Relaxed surfaces of Ca8CoMn15P16 (P1)

Miller indices refer to the conventional cell with roughly a = 10.7 Å, b = 10.7 Å, c = 7.9 Å, alpha = 112.7°, beta = 67.2°, gamma = 98.2°. A slab's termination, or an adsorbate's site, needn't be the most stable one. Unless it was free, the lattice is the bulk crystal's, which may come from another functional.

A (11-1) slab (24 Ca, 3 Co, 45 Mn and 48 P atoms, net moment 6.7 μB), relaxed in r2SCAN with the first 55 atoms held:
120
Lattice="10.589 0 0 4.3749 14.9337 0 0 0 29.5067" pbc="T T F"
P 6.059 4.715 11.916
P 4.509 8.452 11.927
P 13.549 12.171 11.916
Mn 5.588 2.321 12.206
Mn 4.05 6.056 12.205
Mn 13.046 9.788 12.24
Mn 11.545 13.523 12.179
Ca 8.771 3.631 12.388
Ca 7.238 7.381 12.402
Ca 5.672 11.122 12.407
Ca 14.707 14.846 12.407
Mn 2.953 1.252 12.587
Mn 11.941 4.978 12.61
Mn 8.841 12.439 12.612
Mn 10.471 8.657 12.661
P 0.909 2.583 12.893
P 9.967 6.308 12.948
P 8.409 10.035 12.887
P 6.834 13.796 12.896
P 4.509 1.912 14.362
P 2.882 5.671 14.353
P 11.992 9.329 14.396
P 10.453 13.084 14.351
Mn 2.448 3.251 14.614
Co 11.5 6.958 14.62
Mn 9.956 10.698 14.614
Mn 8.438 14.431 14.645
Ca 7.244 0.824 14.837
Ca 5.663 4.576 14.843
Ca 4.091 8.292 14.845
Ca 13.154 12.018 14.852
Mn 10.403 2.152 15.047
Mn 7.292 9.638 15.038
Mn 8.886 5.877 15.074
Mn 5.788 13.364 15.078
P 8.387 3.506 15.326
P 6.848 7.229 15.313
P 5.28 10.985 15.337
P 14.324 14.679 15.343
P 10.483 6.547 16.722
P 1.42 2.795 16.794
P 8.895 10.272 16.794
P 7.344 14.009 16.805
Mn 0.918 0.412 17.119
Mn 10.006 4.147 17.057
Mn 8.424 7.878 17.085
Mn 6.886 11.614 17.083
Ca 4.133 1.745 17.285
Ca 2.579 5.47 17.285
Ca 11.607 9.189 17.266
Ca 10.074 12.939 17.28
Mn 7.302 3.063 17.49
Mn 5.789 6.809 17.465
Mn 4.188 10.536 17.488
Mn 13.307 14.214 17.539
Ca 4.584 1.817 7.62
Ca 10.455 13.106 7.643
Ca 2.998 5.706 7.665
Ca 12.026 9.342 7.666
P 5.579 4.478 7.928
P 4.066 8.28 7.949
Mn 4.469 10.639 7.933
P 13.071 11.981 7.928
P 7.135 0.736 7.951
Mn 5.994 6.855 7.985
Mn 13.464 14.351 8.018
Mn 7.503 3.017 8.23
P 0.143 0.099 9.521
P 7.668 7.557 9.461
P 6.122 11.317 9.488
P 9.218 3.821 9.554
Co 8.771 1.421 9.767
Mn 7.197 5.171 9.773
Mn 5.669 8.916 9.813
Mn 4.08 12.638 9.763
Ca 10.293 6.442 10.017
Ca 8.766 10.201 10.031
Ca 7.174 13.953 9.998
Ca 1.202 2.714 10.05
Mn 4.496 4.088 10.14
Mn 11.976 11.546 10.133
Mn 6.096 0.353 10.183
Mn 2.992 7.828 10.193
P 4 1.678 10.382
P 2.451 5.427 10.415
P 11.501 9.111 10.435
P 9.931 12.888 10.411
P 7.625 0.989 11.874
P 5.302 4.43 17.726
P 3.758 8.145 17.749
P 6.888 0.661 17.753
P 12.809 11.862 17.792
P 8.924 3.722 19.233
P 7.381 7.442 19.23
P 5.65 11.196 19.282
P 14.841 14.888 19.283
Co 3.732 12.649 19.43
Mn 8.413 1.328 19.549
Mn 5.338 8.65 19.488
Mn 6.886 5.037 19.594
Ca 1.022 2.665 19.749
Ca 10.088 6.427 19.715
Ca 8.533 10.097 19.732
Ca 6.942 13.86 19.757
Mn 5.695 0.209 19.854
Mn 4.168 3.964 19.861
Mn 2.564 7.855 19.906
Mn 11.732 11.428 19.895
P 11.178 9.119 20.098
P 3.682 1.575 20.168
P 2.221 5.425 20.207
P 9.681 12.742 20.177
Mn 3.735 10.452 20.633
P 13.347 12.352 21.41
Mn 4.069 6.175 21.499
P 7.267 0.872 21.608
Mn 5.417 2.283 21.637
P 5.728 4.587 21.639
P 4.164 8.458 21.622
Mn 11.349 13.538 21.69

A (11-1) slab (24 Ca, 3 Co, 45 Mn and 48 P atoms, net moment 6 μB), relaxed in r2SCAN with the first 60 atoms held:
120
Lattice="10.589 0 0 4.3749 14.9337 0 0 0 29.6501" pbc="T T F"
P 7.647 0.99 11.826
P 6.059 4.715 11.897
P 4.509 8.452 11.908
P 13.549 12.171 11.898
Mn 5.588 2.321 12.188
Mn 4.05 6.056 12.186
Mn 13.046 9.788 12.222
Mn 11.545 13.523 12.161
Ca 8.771 3.631 12.37
Ca 7.238 7.381 12.384
Ca 5.672 11.122 12.388
Ca 14.707 14.846 12.388
Mn 2.953 1.252 12.568
Mn 11.941 4.978 12.591
Mn 10.471 8.657 12.642
Mn 8.841 12.439 12.593
P 0.909 2.583 12.874
P 9.967 6.308 12.929
P 8.409 10.035 12.868
P 6.834 13.796 12.877
P 4.509 1.912 14.344
P 2.882 5.671 14.334
P 10.453 13.084 14.333
P 11.992 9.329 14.377
Mn 2.448 3.251 14.596
Co 11.5 6.958 14.601
Mn 9.956 10.698 14.595
Mn 8.438 14.431 14.627
Ca 7.244 0.824 14.818
Ca 5.663 4.576 14.825
Ca 4.091 8.292 14.826
Ca 13.154 12.018 14.833
Mn 10.403 2.152 15.029
Mn 7.292 9.638 15.019
Mn 8.886 5.877 15.056
Mn 5.788 13.364 15.059
P 8.387 3.506 15.308
P 6.848 7.229 15.294
P 5.28 10.985 15.319
P 14.324 14.679 15.325
P 10.483 6.547 16.704
P 1.42 2.795 16.776
P 8.895 10.272 16.775
P 7.344 14.009 16.786
Mn 10.006 4.147 17.039
Mn 0.918 0.412 17.1
Mn 8.424 7.878 17.066
Mn 6.886 11.614 17.064
Ca 11.607 9.189 17.248
Ca 4.133 1.745 17.266
Ca 2.579 5.47 17.266
Ca 10.074 12.939 17.262
Mn 5.789 6.809 17.446
Mn 7.302 3.063 17.472
Mn 4.188 10.536 17.469
Mn 13.307 14.214 17.52
P 6.87 0.659 17.746
P 5.295 4.42 17.755
P 3.744 8.141 17.752
P 12.803 11.865 17.807
Ca 3.188 5.587 7.691
Ca 12.142 9.488 7.697
P 5.672 4.574 7.944
P 4.037 8.243 7.888
Mn 4.536 10.623 7.871
P 13.151 11.96 7.916
Mn 6.051 6.922 7.958
Mn 13.419 14.31 7.994
P 7.203 0.724 8.082
Mn 7.476 3.014 8.165
P 0.118 0.09 9.488
P 9.238 3.835 9.526
P 7.716 7.612 9.452
P 6.147 11.313 9.474
Mn 7.226 5.207 9.74
Mn 4.094 12.601 9.741
Co 8.71 1.373 9.755
Mn 5.677 8.922 9.8
Ca 1.206 2.667 10.019
Ca 7.232 13.992 9.963
Mn 6.07 0.351 10.123
Mn 4.541 4.023 10.089
Ca 10.286 6.424 10.074
Ca 8.774 10.268 10.055
Mn 11.966 11.634 10.088
Mn 2.977 7.813 10.162
P 3.997 1.673 10.409
P 2.459 5.409 10.378
P 11.488 9.133 10.38
P 9.93 12.902 10.428
P 7.361 7.47 19.22
P 5.707 11.214 19.214
P 8.908 3.727 19.267
P 14.851 14.895 19.285
Mn 8.407 1.312 19.48
Co 3.731 12.457 19.482
Ca 1.076 2.665 19.598
Mn 6.822 5.113 19.567
Ca 10.104 6.453 19.588
Mn 5.259 8.775 19.565
Ca 6.944 13.779 19.612
Ca 8.471 10.095 19.689
Mn 5.694 0.195 19.847
Mn 4.158 3.922 19.938
Mn 2.596 7.67 19.882
Mn 11.631 11.43 19.896
P 3.66 1.51 20.206
P 2.125 5.255 20.204
P 11.158 9.064 20.169
P 9.599 12.748 20.169
Mn 12.928 9.719 21.62
P 13.271 12.065 21.558
Mn 5.345 2.161 21.696
P 5.739 4.504 21.721
Mn 3.911 6.03 21.713
P 4.174 8.322 21.672
Mn 11.286 13.411 21.716
P 7.369 0.855 21.758
Ca 14.236 14.511 21.911
Ca 8.222 3.502 21.957

A (001) slab (16 Ca, 2 Co, 30 Mn and 32 P atoms, net moment 2.7 μB), relaxed in r2SCAN with the first 24 atoms held:
80
Lattice="10.6808 0 0 1.5335 10.6039 0 0 0 26.8463" pbc="T T F"
Ca 0.006 0.002 12.522
Ca 6.861 1.35 12.497
Ca 3.052 2.65 12.52
Ca 9.909 3.981 12.518
Ca 6.1 5.291 12.497
Ca 2.297 6.612 12.521
Ca 9.164 7.94 12.525
Ca 5.36 9.295 12.512
P 2.297 0.448 14.336
P 9.172 1.785 14.335
P 5.342 3.09 14.332
P 1.509 4.417 14.335
P 4.592 7.076 14.324
P 11.442 8.369 14.336
P 7.645 9.705 14.321
P 8.366 5.749 14.384
Mn 4.608 0.863 15.072
Mn 0.771 2.211 15.113
Mn 7.638 3.559 15.056
Mn 3.822 4.876 15.059
Mn 10.632 6.152 15.131
Mn 6.861 7.51 15.1
Mn 3.059 8.854 15.06
Mn 9.949 10.182 15.055
P 2.314 0.469 7.646
P 11.454 8.432 7.649
P 9.253 1.743 7.667
P 1.595 4.506 7.708
P 8.411 5.796 7.65
P 4.685 6.976 7.691
P 7.582 9.795 7.72
P 5.226 3.085 7.782
Mn 7.667 3.53 8.144
Mn 0.831 2.263 8.217
Mn 10.694 6.231 8.218
Mn 6.92 7.533 8.236
Mn 3.136 8.809 8.167
Mn 9.934 10.178 8.23
Mn 4.545 0.926 8.286
Mn 3.855 4.846 8.359
Mn 2.263 0.423 10.025
Mn 9.149 1.794 9.999
Co 5.331 3.088 10.038
Mn 1.522 4.421 10.042
Mn 8.387 5.706 10.021
Mn 4.599 7.06 10.032
Mn 11.461 8.401 10.011
Mn 7.615 9.742 10.043
P 4.62 0.948 10.694
P 0.741 2.216 10.725
P 7.554 3.514 10.69
P 3.853 4.804 10.742
P 10.679 6.185 10.728
P 6.885 7.521 10.725
P 3.061 8.821 10.739
P 9.911 10.177 10.718
Mn 5.362 3.091 16.723
Mn 11.455 8.385 16.719
Mn 7.606 9.727 16.75
Mn 2.267 0.422 16.761
Mn 9.154 1.729 16.778
Mn 1.508 4.433 16.782
Co 8.348 5.723 16.758
Mn 4.592 7.056 16.751
P 0.765 2.197 17.538
P 7.637 3.577 17.496
P 3.835 4.856 17.524
P 10.647 6.195 17.532
P 6.899 7.481 17.507
P 9.918 10.122 17.531
P 4.573 0.893 17.559
P 3.056 8.818 17.552
Ca 6.162 5.318 19.141
Ca 10.654 0.006 19.212
Ca 6.904 1.346 19.179
Ca 3.023 2.687 19.204
Ca 9.876 4.02 19.152
Ca 2.262 6.58 19.193
Ca 9.132 7.889 19.153
Ca 5.371 9.245 19.21

A (2-11) slab (24 Ca, 3 Co, 45 Mn and 48 P atoms, net moment 6 μB), relaxed in r2SCAN with the first 47 atoms held:
120
Lattice="10.589 0 0 -4.1325 14.7375 0 0 0 29.7867" pbc="T T F"
Mn 7.87 2.582 11.953
P 1.418 7.236 12.021
P 9.426 0.791 12.39
Mn 4.799 0.038 12.507
Mn 3.037 5.442 12.453
Ca 1.803 10.139 12.493
P 8.915 4.698 12.64
P 2.187 12.973 12.971
Mn -0.069 2.886 13.064
Ca -1.306 7.59 13.141
P 5.817 2.164 13.228
Mn -2.512 12.299 13.201
P -0.91 10.481 13.624
Mn 7.374 0.322 13.68
Ca 6.2 5.06 13.74
Mn 4.973 9.76 13.804
P -1.395 14.388 13.85
P 6.503 7.948 14.286
Mn 0.152 12.595 14.304
Ca 3.112 2.539 14.359
Mn 1.918 7.207 14.406
P 6.065 11.843 14.504
P 3.515 5.491 14.877
Mn 7.67 10.035 14.922
Ca 0.001 -0.001 14.985
Mn -1.18 4.723 15.049
P 2.999 9.268 15.084
P 0.377 2.882 15.496
Co 4.531 7.531 15.533
Ca 3.35 12.203 15.587
Mn 6.27 2.173 15.653
P -0.121 6.811 15.719
P 7.877 0.363 16.085
Mn 1.455 4.974 16.156
Ca 0.27 9.683 16.214
P 7.365 4.262 16.335
Mn -0.963 14.378 16.269
P 0.648 12.574 16.705
Mn 8.905 2.474 16.796
Ca 7.711 7.15 16.83
Mn 6.573 11.82 16.896
P 4.254 1.737 16.964
P -2.46 10.029 17.334
Ca 4.639 4.639 17.436
Mn 1.741 14.679 17.396
Mn 3.503 9.276 17.451
P -2.97 13.936 17.583
Ca 3.026 1.044 7.754
P 6.327 10.355 7.802
Mn 2.108 5.639 7.889
P 3.501 3.736 8.046
P 3.254 7.69 8.299
Ca 6.37 13.111 8.327
Mn 9.489 3.056 8.502
P 0.4 1.229 8.64
Mn -2.01 10.442 8.596
Mn 5.86 8.122 8.715
Mn 4.606 5.7 8.835
Ca 3.425 10.569 8.785
P -0.081 5.206 8.853
Mn 6.367 0.513 9.139
Mn -0.946 12.75 9.349
Mn 1.476 3.374 9.359
P 3.68 13.392 9.353
P 7.399 2.622 9.527
Ca 0.381 8.008 9.467
P 0.509 10.879 9.713
Mn 9.004 0.761 9.996
Ca 7.793 5.516 10.003
P 4.259 0.045 10.113
Mn 6.569 10.333 10.255
P 8.097 8.436 10.397
Ca 4.666 2.978 10.649
Co 1.694 12.976 10.567
Mn 3.444 7.645 10.748
P -2.898 12.354 10.812
P 5.112 5.889 11.157
Ca 1.558 0.482 11.303
Mn 0.332 5.131 11.308
Mn -1.333 10.482 11.274
P 4.516 9.769 11.398
P 1.952 3.354 11.772
Mn 6.087 8.006 11.847
Ca 4.855 12.67 11.924
P 5.046 7.481 17.884
Mn -1.359 12.135 18.026
Ca 1.568 2.084 18.087
Mn 0.331 6.809 18.15
P 4.506 11.417 18.13
P 1.933 4.993 18.559
Mn 6.044 9.591 18.616
Ca 4.912 14.296 18.719
Mn 7.877 4.34 18.752
P 1.46 8.843 18.891
P 9.389 2.472 19.219
Mn 3.052 7.085 19.225
Mn 4.757 1.719 19.358
Ca 1.847 11.702 19.429
P -1.663 6.398 19.471
P 2.199 14.707 19.797
Co 7.316 2.006 19.922
Mn -0.095 4.538 19.869
Ca -1.32 9.235 19.881
P 5.913 3.727 19.979
Mn -2.504 13.955 19.995
Ca 6.216 6.654 20.509
Mn 5.022 11.619 20.536
P -0.941 12.068 20.476
P 2.753 1.268 20.658
Mn 0.104 14.181 20.868
P 6.386 9.593 21.038
Mn 4.048 9.087 21.101
Ca 3.212 4.052 21.197
Mn 1.225 6.489 21.185
P 6.102 13.59 21.295
Mn -3.099 11.689 21.456
P 3.573 6.862 21.565
Ca 0.097 1.711 21.722
P 3.309 11.112 21.879
P 0.544 4.459 22.114

A (2-11) slab (24 Ca, 3 Co, 45 Mn and 48 P atoms, net moment 4.1 μB), relaxed in r2SCAN with the first 47 atoms held:
120
Lattice="10.589 0 0 -4.1325 14.7375 0 0 0 29.7867" pbc="T T F"
Mn 7.87 2.582 11.953
P 1.418 7.236 12.021
P 9.426 0.791 12.39
Mn 4.799 0.038 12.507
Mn 3.037 5.442 12.453
Ca 1.803 10.139 12.493
P 8.915 4.698 12.64
P 2.187 12.973 12.971
Mn -0.069 2.886 13.064
Ca -1.306 7.59 13.141
P 5.817 2.164 13.228
Mn -2.512 12.299 13.201
P -0.91 10.481 13.624
Mn 7.374 0.322 13.68
Ca 6.2 5.06 13.74
Mn 4.973 9.76 13.804
P -1.395 14.388 13.85
P 6.503 7.948 14.286
Mn 0.152 12.595 14.304
Ca 3.112 2.539 14.359
Mn 1.918 7.207 14.406
P 6.065 11.843 14.504
P 3.515 5.491 14.877
Mn 7.67 10.035 14.922
Ca 0.001 -0.001 14.985
Mn -1.18 4.723 15.049
P 2.999 9.268 15.084
P 0.377 2.882 15.496
Co 4.531 7.531 15.533
Ca 3.35 12.203 15.587
Mn 6.27 2.173 15.653
P -0.121 6.811 15.719
P 7.877 0.363 16.085
Mn 1.455 4.974 16.156
Ca 0.27 9.683 16.214
P 7.365 4.262 16.335
Mn -0.963 14.378 16.269
P 0.648 12.574 16.705
Mn 8.905 2.474 16.796
Ca 7.711 7.15 16.83
Mn 6.573 11.82 16.896
P 4.254 1.737 16.964
P -2.46 10.029 17.334
Ca 4.639 4.639 17.436
Mn 1.741 14.679 17.396
Mn 3.503 9.276 17.451
P -2.97 13.936 17.583
Ca 3.026 1.043 7.755
P 6.33 10.355 7.802
Mn 2.108 5.638 7.889
P 3.5 3.735 8.047
P 3.254 7.689 8.299
Ca 6.371 13.11 8.325
Mn 9.488 3.055 8.5
P 0.4 1.229 8.639
Mn -2.007 10.44 8.596
Mn 5.857 8.123 8.712
Mn 4.604 5.699 8.836
Ca 3.422 10.571 8.787
P -0.081 5.205 8.852
Mn 6.368 0.512 9.142
P 3.682 13.391 9.35
Mn 1.475 3.373 9.359
Mn -0.945 12.749 9.353
P 7.399 2.622 9.526
Ca 0.38 8.007 9.467
P 0.509 10.877 9.713
Mn 9.005 0.761 9.996
Ca 7.793 5.515 10.003
P 4.259 0.044 10.114
Mn 6.571 10.333 10.254
P 8.097 8.436 10.396
Ca 4.666 2.977 10.649
Co 1.694 12.974 10.559
Mn 3.445 7.645 10.749
P -2.899 12.355 10.814
P 5.112 5.889 11.157
Ca 1.558 0.482 11.303
Mn 0.332 5.131 11.308
Mn -1.333 10.481 11.274
P 4.518 9.769 11.398
P 1.952 3.354 11.771
Mn 6.088 8.006 11.847
Ca 4.85 12.671 11.919
P 5.04 7.482 17.891
Mn -1.364 12.13 18.013
Ca 1.568 2.091 18.089
Mn 0.33 6.807 18.147
P 4.524 11.404 18.216
P 1.929 4.998 18.575
Mn 6.074 9.572 18.616
Ca 4.901 14.295 18.722
Mn 7.87 4.339 18.75
P 1.439 8.858 18.832
P 9.384 2.464 19.211
Mn 3.036 7.117 19.253
Ca 1.8 11.733 19.348
Mn 4.752 1.723 19.357
P -1.661 6.382 19.467
P 2.198 14.723 19.789
Co 7.313 2.012 19.913
Mn -0.109 4.521 19.861
Ca -1.294 9.23 19.874
P 5.908 3.729 19.98
Mn -2.482 13.951 19.979
P -0.904 12.088 20.443
Ca 6.209 6.666 20.516
Mn 5.025 11.552 20.551
P 2.748 1.261 20.662
Mn 0.121 14.193 20.882
P 6.532 9.576 20.982
Ca 3.207 4.046 21.21
Mn 1.216 6.433 21.2
P 6.108 13.515 21.25
Mn 4.186 9.095 21.415
Mn -3.034 11.672 21.422
P 3.555 6.84 21.584
Ca 0.074 1.669 21.701
P 3.235 11.259 21.738
P 0.496 4.386 22.097

A (010) slab (16 Ca, 2 Co, 30 Mn and 32 P atoms, net moment 4 μB), relaxed in r2SCAN with the first 45 atoms held:
80
Lattice="7.9199 0 0 -4.1259 9.8517 0 0 0 34.7289" pbc="T T F"
P 3.262 8.804 12.139
Mn 5.735 0.768 12.247
Mn 2.192 4.217 12.445
Ca -2.064 7.407 12.376
P 0.527 6.008 12.621
P 4.3 5.064 13.282
Mn 2.607 6.856 13.478
Ca -1.046 3.703 13.58
Mn 3.265 0.532 13.723
P 1.573 2.295 13.839
P 5.339 1.398 14.601
Mn 3.665 3.186 14.763
Ca -4.121 9.847 14.846
Mn 0.136 6.641 14.965
P -1.528 8.449 15.086
P 2.25 7.534 15.827
Mn 0.57 9.339 16.005
Ca 4.829 6.137 16.064
Mn 1.164 2.943 16.156
P -0.516 4.738 16.336
P 3.265 3.838 17.073
Mn 1.595 5.635 17.221
Ca 5.858 2.443 17.332
Mn -1.936 9.115 17.397
P 0.518 1.055 17.587
P 4.292 0.139 18.323
Mn 2.601 1.909 18.451
Ca 2.758 8.59 18.569
Mn -0.881 5.434 18.664
P -2.569 7.187 18.789
P 1.176 6.225 19.591
Mn -0.474 8.059 19.725
Ca 3.767 4.89 19.792
Mn 0.15 1.778 19.942
P 6.417 3.543 20.047
P 2.235 2.633 20.776
Co 0.533 4.365 20.914
Ca 4.819 1.2 21.021
Mn -2.969 7.855 21.106
P 3.282 9.664 21.272
P -0.866 8.738 22.026
Mn 1.607 0.701 22.134
Mn 5.983 4.15 22.332
Ca 1.728 7.34 22.263
P 4.318 5.942 22.508
Mn 2.148 9.11 7.703
P 4.676 0.95 7.864
P 0.491 0.074 8.419
Ca -1.106 8.622 8.673
Mn 6.722 1.623 8.811
P 1.524 7.149 8.853
Mn 3.225 5.493 9.016
P -2.589 6.25 9.726
Mn 3.671 8.07 9.851
Mn 4.259 1.829 10.009
Ca -0.037 4.951 9.954
P 2.626 3.558 10.198
P 6.363 2.716 10.896
Co 4.657 4.417 11.049
Ca 1.048 1.242 11.078
Mn 1.178 7.913 11.181
P -0.505 9.734 11.376
P 0.169 5.003 23.163
Mn -1.536 6.793 23.371
Ca 2.767 3.654 23.457
Mn 7.027 0.459 23.62
P 5.36 2.22 23.73
P 1.211 1.364 24.501
Mn -0.499 3.158 24.659
Ca -0.288 9.747 24.699
Mn 3.897 6.554 24.851
P 2.253 8.388 24.979
Mn -3.503 9.179 25.609
P -1.841 7.493 25.74
Ca 0.728 6.069 25.878
Mn 4.962 2.806 26.084
P 3.286 4.689 26.244
Mn 5.498 5.474 26.833
Ca 1.686 2.574 27.041
P -0.823 3.752 26.975

A (101) slab (16 Ca, 2 Co, 30 Mn and 32 P atoms, net moment 4 μB), relaxed in r2SCAN with the first 30 atoms held:
80
Lattice="10.7142 0 0 1.5229 10.4466 0 0 0 28.5709" pbc="T T F"
Ca 0.747 3.018 11.81
P 9.942 0.492 12.043
Mn 3.835 7.364 12.151
Mn 3.036 10.125 12.299
P 6.117 6.482 12.429
Ca 4.605 4.018 12.651
P 3.054 1.502 12.896
Mn 7.623 8.312 13.02
Mn 5.342 0.684 13.162
P 9.944 7.524 13.314
Ca 8.396 5.018 13.509
P 6.892 2.492 13.759
Mn 11.5 9.332 13.903
Mn 9.201 1.701 14.053
P 3.076 8.531 14.169
Ca 1.544 6.012 14.402
P 10.729 3.509 14.618
Mn 4.628 10.358 14.766
Mn 2.3 2.652 14.908
P 6.898 9.53 15.028
Ca 5.356 7.006 15.247
P 3.827 4.439 15.501
Mn 6.875 0.94 15.595
Mn 6.099 3.692 15.745
P 9.176 0.094 15.905
Ca 9.183 8.018 16.123
P 7.635 5.506 16.354
Mn 10.726 1.897 16.475
Mn 9.927 4.709 16.617
P 2.358 1.151 16.768
Ca 4.392 8.409 7.525
P 3.181 6.029 7.719
P 6.889 7.398 8.056
P 8.438 1.667 8.177
Ca 8.644 9.637 8.412
Mn 7.405 3.782 8.62
Mn 10.17 3.217 8.741
Mn 5.24 5.741 8.767
P 1.594 2.306 9.045
Ca 10.662 0.051 9.327
Mn 2.956 4.264 9.343
Mn 8.718 6.528 9.272
P 10.683 7.962 9.444
Mn 2.269 7.112 9.66
P 5.372 3.609 9.835
Ca 3.801 1.058 10.183
P 3.877 8.936 10.292
Mn 6.227 7.936 10.393
P 9.155 4.562 10.58
Co 6.91 5.24 10.754
Ca 7.64 1.953 11.022
P 7.617 9.897 11.131
Mn 10.769 6.357 11.301
P 2.314 5.519 11.535
Mn 9.929 9.086 11.486
Ca 2.282 9.031 16.979
P 11.497 6.494 17.201
Co 3.824 2.928 17.296
Mn 3.034 5.604 17.478
P 6.076 2.122 17.622
Ca 6.142 10.053 17.798
P 4.606 7.456 18.124
Mn 7.66 3.889 18.251
Mn 6.89 6.621 18.382
P 9.942 3.113 18.459
Ca 8.494 0.52 18.665
Mn 0.771 4.891 19.042
P 8.542 8.316 19.014
P 2.997 4.024 19.321
Mn 11.01 7.726 19.34
Ca 1.519 1.583 19.576
Mn 4.611 5.707 19.746
P 1.546 9.69 19.698
Mn 3.698 8.874 19.972
Mn 9.017 6.033 20.087
Ca 5.164 2.54 20.303
P 6.824 5.024 20.269
Mn 6.657 8.473 20.458
P 3.868 0.016 20.622
P 11.19 6.017 20.985

A (01-1) slab (16 Ca, 2 Co, 30 Mn and 32 P atoms, net moment 4.2 μB), relaxed in r2SCAN with the first 30 atoms held:
80
Lattice="10.6808 0 0 -1.5259 10.4785 0 0 0 28.0754" pbc="T T F"
Mn -0.001 7.498 11.81
P 4.585 8.625 11.801
Ca 6.861 1.041 11.876
Mn 1.538 4.99 11.926
P 7.59 3.864 11.957
Ca 3.052 2.014 12.739
P 3.868 4.846 12.737
Mn 6.89 8.511 12.669
P 0.772 9.639 12.688
Mn 8.399 6.039 12.782
Mn 3.082 9.476 13.517
P 9.172 0.176 13.557
Ca 9.909 3.027 13.603
P 0.004 5.87 13.651
Mn 4.574 7.03 13.673
P 5.342 1.17 14.403
Ca 6.1 4.036 14.439
Mn -0.755 10.473 14.424
P 6.876 6.89 14.52
Mn 0.762 8.016 14.533
Mn 7.638 1.057 15.257
P 1.509 2.177 15.267
Ca 2.297 5.025 15.315
P 3.075 7.902 15.397
Mn 7.632 9.03 15.395
Mn 3.822 2.055 16.115
P 8.366 3.157 16.17
Ca 9.164 6.031 16.182
Mn 3.838 10.096 16.238
P -0.753 8.901 16.254
P 2.167 3.625 7.467
Ca 3.1 6.481 7.632
P 3.879 9.112 7.696
Mn -0.172 1.729 8.218
Mn 6.028 0.689 8.412
P 9.085 4.571 8.482
P -0.244 10.329 8.504
Mn 4.238 3.723 8.554
Ca -0.762 7.461 8.585
Mn 2.315 1.922 9.165
Mn 0.766 4.478 9.174
P 5.377 5.635 9.227
P 8.324 1.026 9.278
Mn 6.97 3.068 9.253
Ca 6.06 8.499 9.326
P 4.671 1.954 10.043
Ca 2.207 9.482 10.005
Mn 7.636 5.495 10.13
P 1.522 6.623 10.079
Mn 9.25 3.104 10.405
Mn 3.83 6.444 10.944
Ca 10.67 0.012 11.039
Co 5.393 4.085 11.014
P 8.378 7.638 10.954
P 0.833 2.825 11.056
Mn -0.031 3.019 16.977
P 4.584 4.211 17.016
Ca 5.385 7.04 17.028
P 6.154 9.944 17.127
Mn 1.43 0.619 17.18
Mn 6.812 3.869 17.778
Co 8.316 1.591 17.87
P 0.801 5.222 17.868
P 3.778 0.447 17.96
Ca 1.61 8.074 18.049
Ca 8.415 9.021 18.77
P -0.186 1.543 18.931
Mn 4.517 2.595 18.862
Mn 3.071 5.19 18.853
P 7.798 5.826 18.873
Mn 8.91 3.574 19.413
Mn 0.993 3.545 19.493
P 4.105 7.223 19.546
Ca 4.52 10.035 19.454
P 6.855 2.345 19.567
Mn -0.607 6.28 19.645
Mn 5.549 5.345 19.855
P -0.079 8.401 20.328
Ca 2.105 0.619 20.41
P 3.035 3.407 20.528

A (01-1) slab (16 Ca, 2 Co, 30 Mn and 32 P atoms, net moment 4.5 μB), relaxed in r2SCAN with the first 30 atoms held:
80
Lattice="10.6808 0 0 -1.5259 10.4785 0 0 0 28.0754" pbc="T T F"
Mn -0.001 7.498 11.81
P 4.585 8.625 11.801
Ca 6.861 1.041 11.876
Mn 1.538 4.99 11.926
P 7.59 3.864 11.957
Ca 3.052 2.014 12.739
P 3.868 4.846 12.737
Mn 6.89 8.511 12.669
P 0.772 9.639 12.688
Mn 8.399 6.039 12.782
Mn 3.082 9.476 13.517
P 9.172 0.176 13.557
Ca 9.909 3.027 13.603
P 0.004 5.87 13.651
Mn 4.574 7.03 13.673
P 5.342 1.17 14.403
Ca 6.1 4.036 14.439
Mn -0.755 10.473 14.424
P 6.876 6.89 14.52
Mn 0.762 8.016 14.533
Mn 7.638 1.057 15.257
P 1.509 2.177 15.267
Ca 2.297 5.025 15.315
P 3.075 7.902 15.397
Mn 7.632 9.03 15.395
Mn 3.822 2.055 16.115
P 8.366 3.157 16.17
Ca 9.164 6.031 16.182
Mn 3.838 10.096 16.238
P -0.753 8.901 16.254
P 2.123 3.614 7.481
Ca 3.107 6.463 7.641
P 3.874 9.113 7.694
Mn -0.15 1.742 8.204
Mn 6.03 0.688 8.413
Mn 4.247 3.674 8.488
P 9.07 4.587 8.494
P -0.236 10.328 8.513
Ca -0.759 7.465 8.588
Mn 2.314 1.927 9.19
Mn 6.951 3.091 9.234
Mn 0.743 4.486 9.19
P 5.383 5.59 9.202
P 8.323 1.04 9.261
Ca 6.055 8.486 9.32
P 4.677 1.946 10.049
Ca 2.211 9.483 10.008
Mn 7.624 5.502 10.142
P 1.528 6.624 10.082
Mn 9.239 3.1 10.398
Mn 3.843 6.435 10.931
Ca 10.664 0.013 11.033
Co 5.388 4.073 11.036
P 8.376 7.642 10.956
P 0.822 2.827 11.062
Mn -0.032 3.017 16.976
P 4.584 4.21 17.022
Ca 5.383 7.041 17.024
P 6.154 9.944 17.128
Mn 1.431 0.619 17.179
Mn 6.813 3.87 17.778
Co 8.316 1.59 17.87
P 0.799 5.22 17.872
P 3.78 0.447 17.964
Ca 1.61 8.073 18.045
Ca 8.417 9.021 18.766
P -0.186 1.541 18.933
Mn 4.522 2.593 18.862
Mn 3.072 5.187 18.852
P 7.799 5.823 18.878
Mn 8.912 3.573 19.408
Mn 0.996 3.54 19.493
P 4.102 7.22 19.545
Ca 4.522 10.031 19.454
P 6.857 2.343 19.566
Mn -0.608 6.279 19.645
Mn 5.548 5.344 19.854
P -0.078 8.397 20.329
Ca 2.107 0.615 20.41
P 3.042 3.404 20.525
